Relaxed structures from a DFT study of Be on W's site at the top of the slip by 1/2[11-1] on (112) in W (Im-3m)

They can include metastable forms and reference structures, such as a clean host or a free molecule. Learned potentials proposed many of the starting structures, and made any amorphous part.

A guest at one site (BeW101), relaxed in r2SCAN with the slip held:
102
Lattice="0 -8.9631 0 8.2331 4.4815 0 0.6495 -2.2408 22.1807" pbc="T T T"
W 0.915 -6.722 0.556
W 3.659 -6.722 0.555
W 0.915 -2.241 0.555
W 3.659 -2.241 0.555
W 6.403 -2.24 0.555
W 6.404 2.241 0.555
W 1.83 -4.481 1.853
W 4.575 -4.481 1.855
W 7.316 -4.482 1.853
W 1.83 -0.001 1.852
W 4.574 0 1.851
W 7.319 0 1.853
W 2.745 -6.721 3.15
W 2.745 -2.242 3.149
W 8.233 -2.24 3.148
W 8.232 2.239 3.148
W 5.489 -2.239 3.15
W 5.489 2.239 3.151
W 0.91 -8.964 4.439
W 3.661 -4.481 4.446
W 3.658 0 4.438
W 6.404 0 4.447
W 0.916 -4.481 4.454
W 6.406 -4.481 4.451
W 1.83 -6.716 5.74
W 4.575 -6.722 5.741
W 1.829 -2.248 5.74
W 4.575 -2.241 5.741
W 7.317 -2.237 5.744
W 7.316 2.237 5.744
W 2.752 -4.481 7.041
W 5.487 -4.48 7.033
W 8.259 -4.482 7.028
W 2.737 0 7.012
W 5.471 -0.001 7.025
W 8.227 0 7.037
W 0.933 -6.724 8.332
W 3.634 -6.75 8.346
W 0.931 -2.238 8.332
W 3.631 -2.214 8.345
W 6.413 -2.24 8.321
W 6.413 2.241 8.32
Be 1.747 -8.962 9.34
W 1.889 -4.485 9.628
W 4.669 -4.482 9.626
W 7.439 -4.478 9.597
W 4.481 0 9.59
W 7.218 0 9.608
W 1.558 -6.856 10.998
W 1.557 -2.112 10.996
W 4.311 -6.7 11.111
W 4.32 -2.262 11.11
W 7.053 -2.281 11.091
W 7.052 2.285 11.088
W 2.473 -8.965 12.31
W 8.005 0 12.34
W 2.472 -4.481 12.358
W 5.212 -4.481 12.41
W 7.951 -4.481 12.423
W 5.228 0 12.356
W 0.655 -6.725 13.654
W 3.387 -6.73 13.669
W 6.14 -6.73 13.681
W 0.655 -2.239 13.653
W 3.388 -2.233 13.667
W 6.139 -2.232 13.683
W 1.566 -4.481 14.942
W 4.302 0.001 14.941
W 7.06 0 14.943
W 1.564 -8.963 14.952
W 4.306 -4.483 14.958
W 7.054 -4.482 14.97
W 2.478 -6.721 16.246
W 2.478 -2.242 16.245
W 5.223 -6.724 16.251
W 5.222 -2.239 16.25
W 7.97 -2.238 16.252
W 7.97 2.238 16.252
W 0.652 -8.963 17.546
W 3.395 -8.963 17.546
W 0.65 -4.481 17.543
W 3.392 -4.482 17.547
W 6.139 0 17.544
W 6.137 -4.482 17.552
W 1.564 -6.723 18.844
W 4.308 -6.723 18.843
W 7.054 -6.722 18.844
W 1.564 -2.24 18.844
W 4.308 -2.24 18.844
W 7.054 -2.241 18.844
W 2.479 -8.962 20.14
W 2.478 -4.481 20.141
W 5.222 -4.483 20.14
W 7.968 -4.482 20.142
W 5.225 0 20.14
W 7.968 0 20.14
W 0.649 -6.722 21.438
W 3.394 -6.722 21.438
W 6.138 -6.723 21.437
W 0.651 -2.241 21.438
W 3.393 -2.24 21.438
W 6.138 -2.241 21.439

A guest at one site (BeW101), relaxed in r2SCAN with the slip held:
102
Lattice="0 -8.9631 0 8.2331 4.4815 0 0.6495 -2.2408 22.1807" pbc="T T T"
W 0.916 -6.723 0.557
W 3.659 -6.722 0.554
W 0.914 -2.241 0.555
W 3.659 -2.24 0.555
W 6.402 -2.241 0.554
W 6.405 2.242 0.556
W 4.573 -4.484 1.85
W 1.83 -4.481 1.85
W 7.319 -4.481 1.85
W 1.83 0 1.851
W 4.574 0.002 1.851
W 7.318 0 1.85
W 2.741 -6.722 3.148
W 2.744 -2.241 3.145
W 8.231 -2.241 3.143
W 5.488 2.241 3.147
W 5.496 -2.241 3.154
W 8.233 2.241 3.152
W 0.913 -8.966 4.442
W 0.913 -4.479 4.442
W 3.661 -4.479 4.435
W 6.403 -4.479 4.441
W 3.662 -0.003 4.436
W 6.403 -0.003 4.442
W 1.829 -6.723 5.724
W 4.572 -6.722 5.734
W 1.83 -2.24 5.737
W 4.561 -2.241 5.737
W 7.306 2.241 5.736
W 7.345 -2.241 5.771
W 2.732 -4.509 7.014
W 5.492 -4.477 7.012
W 8.242 -4.471 7.029
W 2.732 0.028 7.014
W 5.493 -0.005 7.013
W 8.242 -0.01 7.028
Be 0.986 -6.725 8.236
W 3.635 -6.721 8.308
W 0.904 -2.24 8.305
W 3.654 -2.242 8.314
W 6.394 -2.24 8.308
W 6.382 2.241 8.316
W 1.846 -8.958 9.578
W 1.844 -4.491 9.578
W 4.547 -4.473 9.599
W 7.331 -4.428 9.564
W 7.325 -0.053 9.567
W 4.549 -0.005 9.597
W 1.541 -6.724 10.996
W 4.306 -6.722 11.088
W 1.58 -2.241 11.092
W 4.318 -2.238 11.104
W 7.023 -2.24 11.124
W 7.085 2.239 11.062
W 2.473 -8.958 12.36
W 2.476 -4.488 12.357
W 5.225 -4.49 12.389
W 7.971 -4.482 12.377
W 5.224 0.009 12.388
W 7.972 0 12.378
W 0.652 -6.722 13.667
W 3.383 -6.722 13.657
W 6.144 -6.722 13.667
W 0.654 -2.242 13.674
W 3.394 -2.241 13.68
W 6.137 -2.24 13.688
W 1.564 -8.961 14.955
W 1.564 -4.484 14.957
W 4.308 -4.482 14.957
W 7.056 -4.484 14.96
W 4.307 0.002 14.956
W 7.054 0.002 14.962
W 2.479 -6.722 16.25
W 5.222 -6.722 16.25
W 2.48 -2.24 16.252
W 5.224 -2.242 16.256
W 7.969 -2.241 16.253
W 7.968 2.241 16.253
W 0.65 -8.963 17.549
W 0.65 -4.481 17.549
W 3.394 -8.963 17.55
W 3.393 -4.482 17.551
W 6.138 -4.482 17.551
W 6.137 0.001 17.551
W 1.564 -6.722 18.845
W 4.308 -6.722 18.846
W 7.053 -6.723 18.845
W 1.564 -2.241 18.845
W 4.309 -2.241 18.846
W 7.054 -2.24 18.847
W 2.478 -8.963 20.142
W 2.479 -4.482 20.142
W 5.223 -4.482 20.142
W 7.969 -4.482 20.143
W 5.224 0 20.144
W 7.968 0.001 20.142
W 0.649 -6.722 21.44
W 3.393 -6.722 21.438
W 6.139 -6.722 21.438
W 0.65 -2.241 21.439
W 3.394 -2.242 21.437
W 6.138 -2.24 21.438

A guest at one site (BeW101), relaxed in r2SCAN with the slip held:
102
Lattice="0 -8.9631 0 8.2331 4.4815 0 0.6495 -2.2408 22.1807" pbc="T T T"
W 0.915 -6.722 0.556
W 3.66 -6.722 0.557
W 0.915 -2.24 0.555
W 3.659 -2.241 0.557
W 6.403 -2.239 0.556
W 6.402 2.238 0.556
W 4.574 -4.482 1.85
W 1.828 0 1.848
W 1.829 -4.482 1.853
W 7.324 -4.481 1.859
W 4.571 0 1.855
W 7.317 0 1.853
W 2.744 -6.722 3.145
W 2.744 -2.241 3.144
W 5.491 -2.243 3.142
W 8.231 -2.244 3.141
W 5.491 2.243 3.142
W 8.231 2.243 3.141
W 0.912 -4.481 4.437
W 3.662 -4.482 4.435
W 6.387 -4.481 4.443
W 3.656 0 4.439
W 6.405 0 4.437
W 0.933 -8.964 4.472
W 4.56 -6.755 5.744
W 1.836 -6.715 5.727
W 1.837 -2.246 5.727
W 4.56 -2.21 5.743
W 7.326 -2.245 5.728
W 7.325 2.244 5.728
W 2.747 -4.482 7.005
W 5.491 -4.481 7.01
W 8.229 -4.481 7.001
Be 2.738 -0.001 6.964
W 5.496 0 7.007
W 8.232 0 7.013
W 0.931 -6.75 8.272
W 3.65 -6.732 8.301
W 0.93 -2.214 8.274
W 3.65 -2.232 8.3
W 6.397 -2.237 8.309
W 6.397 2.238 8.31
W 1.841 -8.961 9.547
W 4.516 -0.001 9.538
W 1.84 -4.483 9.586
W 4.584 -4.481 9.587
W 7.334 -4.48 9.592
W 7.328 -0.001 9.587
W 1.557 -6.74 11.076
W 4.318 -6.727 11.084
W 1.56 -2.226 11.078
W 4.322 -2.236 11.085
W 7.048 -2.246 11.101
W 7.047 2.248 11.098
W 2.474 -8.964 12.364
W 2.483 -4.482 12.368
W 5.223 -4.481 12.387
W 7.968 -4.482 12.391
W 5.221 0.001 12.368
W 7.972 0 12.377
W 0.65 -6.722 13.679
W 3.392 -6.723 13.673
W 6.138 -6.724 13.684
W 0.651 -2.241 13.677
W 3.394 -2.239 13.673
W 6.137 -2.24 13.683
W 1.565 -8.963 14.961
W 1.566 -4.481 14.959
W 4.309 -4.481 14.962
W 7.054 -4.482 14.963
W 4.306 0 14.959
W 7.052 0.001 14.958
W 2.478 -6.722 16.256
W 5.223 -6.722 16.256
W 2.478 -2.242 16.257
W 5.224 -2.24 16.256
W 7.968 -2.241 16.259
W 7.969 2.24 16.259
W 0.65 -8.963 17.553
W 3.394 -8.962 17.552
W 0.65 -4.482 17.551
W 3.394 -4.482 17.552
W 6.137 -4.482 17.554
W 6.138 0.001 17.553
W 1.565 -6.722 18.848
W 4.308 -6.723 18.849
W 7.053 -6.723 18.848
W 1.565 -2.241 18.849
W 4.308 -2.241 18.849
W 7.053 -2.241 18.849
W 2.478 -8.964 20.145
W 2.479 -4.481 20.145
W 5.223 -4.483 20.143
W 7.968 -4.481 20.145
W 5.223 0.001 20.144
W 7.968 0 20.145
W 0.65 -6.722 21.441
W 3.394 -6.722 21.442
W 6.138 -6.722 21.442
W 0.648 -2.241 21.442
W 3.395 -2.241 21.443
W 6.138 -2.241 21.442

A guest at one site (BeW101), relaxed in r2SCAN with the slip held:
102
Lattice="0 -8.9631 0 8.2331 4.4815 0 0.6495 -2.2408 22.1807" pbc="T T T"
W 3.66 -6.723 0.548
W 0.915 -2.241 0.548
W 3.668 -2.241 0.543
W 6.402 -2.24 0.549
Be 0.915 -6.723 0.551
W 6.395 2.241 0.553
W 1.824 -4.477 1.835
W 4.562 -4.483 1.84
W 7.335 -4.45 1.82
W 1.824 -0.005 1.835
W 4.563 0.002 1.84
W 7.335 -0.031 1.82
W 2.721 -6.722 3.093
W 2.746 -2.241 3.124
W 5.49 -2.241 3.125
W 8.239 -2.24 3.126
W 5.506 2.24 3.122
W 8.231 2.241 3.128
W 0.915 -8.964 4.417
W 0.915 -4.48 4.417
W 3.661 -4.485 4.421
W 6.402 -4.484 4.42
W 3.661 0.003 4.421
W 6.402 0.002 4.42
W 1.833 -6.723 5.716
W 4.568 -6.722 5.705
W 1.83 -2.241 5.71
W 4.575 -2.241 5.709
W 7.321 -2.241 5.705
W 7.318 2.241 5.714
W 2.744 -4.482 6.993
W 5.489 -4.478 6.995
W 8.233 -4.48 6.993
W 2.744 0 6.994
W 5.489 -0.003 6.994
W 8.233 -0.001 6.993
W 0.915 -6.723 8.289
W 3.663 -6.722 8.293
W 0.914 -2.241 8.295
W 3.657 -2.241 8.296
W 6.404 -2.241 8.295
W 6.403 2.241 8.292
W 1.83 -8.962 9.584
W 1.829 -4.482 9.585
W 4.572 -4.481 9.586
W 7.319 -4.482 9.589
W 4.577 -0.002 9.587
W 7.316 0.001 9.585
W 1.561 -6.721 11.097
W 4.306 -6.72 11.096
W 1.567 -2.242 11.096
W 4.311 -2.242 11.096
W 7.051 -2.239 11.098
W 7.056 2.238 11.096
W 2.48 -8.963 12.387
W 2.478 -4.481 12.389
W 5.225 -4.482 12.388
W 7.968 -4.482 12.39
W 5.221 0 12.391
W 7.969 0.001 12.39
W 0.649 -6.723 13.69
W 3.394 -6.721 13.688
W 6.138 -6.723 13.689
W 0.65 -2.24 13.69
W 3.395 -2.243 13.689
W 6.138 -2.24 13.69
W 1.567 -8.963 14.974
W 1.563 -4.482 14.972
W 4.309 -4.482 14.974
W 7.052 -4.481 14.974
W 4.308 0 14.972
W 7.053 0 14.972
W 2.479 -6.723 16.27
W 5.223 -6.725 16.268
W 2.479 -2.24 16.27
W 5.223 -2.238 16.269
W 7.968 -2.242 16.268
W 7.969 2.242 16.268
W 0.647 -8.963 17.561
W 3.391 -8.963 17.568
W 0.649 -4.481 17.566
W 3.394 -4.482 17.562
W 6.144 -4.482 17.571
W 6.138 0 17.566
W 1.564 -6.721 18.858
W 4.311 -6.72 18.854
W 7.051 -6.719 18.854
W 1.564 -2.243 18.858
W 4.311 -2.242 18.855
W 7.051 -2.244 18.855
W 2.472 -8.963 20.15
W 2.483 -4.481 20.148
W 5.222 0 20.15
W 5.207 -4.481 20.155
W 7.99 -4.481 20.182
W 7.967 0 20.152
W 0.656 -6.719 21.442
W 6.149 -6.721 21.436
W 0.656 -2.244 21.441
W 6.149 -2.242 21.436
W 3.377 -6.754 21.456
W 3.376 -2.209 21.457

A guest at one site (BeW101), relaxed in r2SCAN with the slip held:
102
Lattice="0 -8.9631 0 8.2331 4.4815 0 0.6495 -2.2408 22.1807" pbc="T T T"
W 0.91 -6.727 0.541
W 3.648 -6.72 0.546
W 0.908 -2.237 0.542
W 3.648 -2.243 0.546
W 6.42 -2.208 0.526
W 6.421 2.209 0.526
W 1.808 -4.482 1.8
W 4.592 -4.481 1.828
W 7.315 -4.482 1.834
W 1.83 0 1.83
W 4.574 0 1.832
W 7.324 0 1.832
W 2.746 -6.719 3.127
W 2.746 -2.244 3.127
W 5.487 -2.244 3.127
W 8.233 -2.242 3.124
W 5.486 2.243 3.127
W 8.234 2.243 3.124
W 0.915 -8.963 4.416
W 0.916 -4.482 4.421
W 3.653 -4.481 4.41
W 6.403 -4.481 4.419
W 3.66 0 4.415
W 6.407 0 4.412
W 1.829 -6.722 5.714
W 4.575 -6.725 5.714
W 1.829 -2.242 5.714
W 4.575 -2.238 5.714
W 7.318 -2.241 5.714
W 7.318 2.241 5.713
W 2.746 -4.482 6.994
W 5.489 -4.481 6.994
W 8.234 -4.482 6.996
W 2.744 0 6.996
W 5.489 0 6.996
W 8.231 0 6.994
W 0.915 -6.723 8.297
W 3.66 -6.722 8.298
W 0.916 -2.241 8.296
W 3.658 -2.241 8.298
W 6.404 -2.242 8.299
W 6.403 2.243 8.299
W 1.831 -8.963 9.588
W 1.828 -4.482 9.588
W 4.569 -4.48 9.589
W 7.318 -4.482 9.589
W 4.576 -0.001 9.586
W 7.32 0 9.588
W 1.562 -6.723 11.101
W 4.306 -6.721 11.102
W 1.564 -2.241 11.1
W 4.313 -2.242 11.1
W 7.054 -2.24 11.1
W 7.051 2.24 11.1
W 2.479 -8.965 12.39
W 2.479 -4.48 12.389
W 5.225 -4.481 12.39
W 7.967 -4.481 12.392
W 5.223 0 12.39
W 7.968 0.001 12.392
W 0.652 -6.722 13.695
W 3.393 -6.722 13.693
W 6.139 -6.722 13.692
W 0.649 -2.241 13.692
W 3.394 -2.241 13.694
W 6.136 -2.24 13.694
W 1.564 -8.963 14.975
W 1.565 -4.482 14.975
W 4.308 -4.484 14.974
W 7.054 -4.481 14.974
W 4.308 0.003 14.974
W 7.054 -0.001 14.974
W 2.475 -6.722 16.276
W 5.223 -6.722 16.273
W 2.48 -2.241 16.269
W 5.23 -2.241 16.278
W 7.966 -2.241 16.267
W 7.967 2.241 16.272
W 0.649 -8.965 17.564
W 3.397 -8.965 17.562
W 0.649 -4.48 17.565
W 3.396 -4.478 17.561
W 6.137 -4.478 17.561
W 6.136 -0.004 17.561
W 1.558 -6.722 18.856
W 4.308 -6.723 18.856
W 7.052 -6.723 18.858
W 1.567 -2.241 18.854
W 4.291 -2.241 18.861
W 7.075 -2.24 18.888
W 5.235 -4.48 20.142
W 7.975 -4.485 20.146
W 5.234 -0.002 20.142
W 7.973 0.005 20.147
W 2.461 -8.931 20.162
W 2.462 -4.514 20.162
Be 0.649 -6.722 21.434
W 3.395 -6.723 21.434
W 6.129 -6.722 21.44
W 0.649 -2.241 21.434
W 3.403 -2.241 21.429
W 6.137 -2.24 21.435
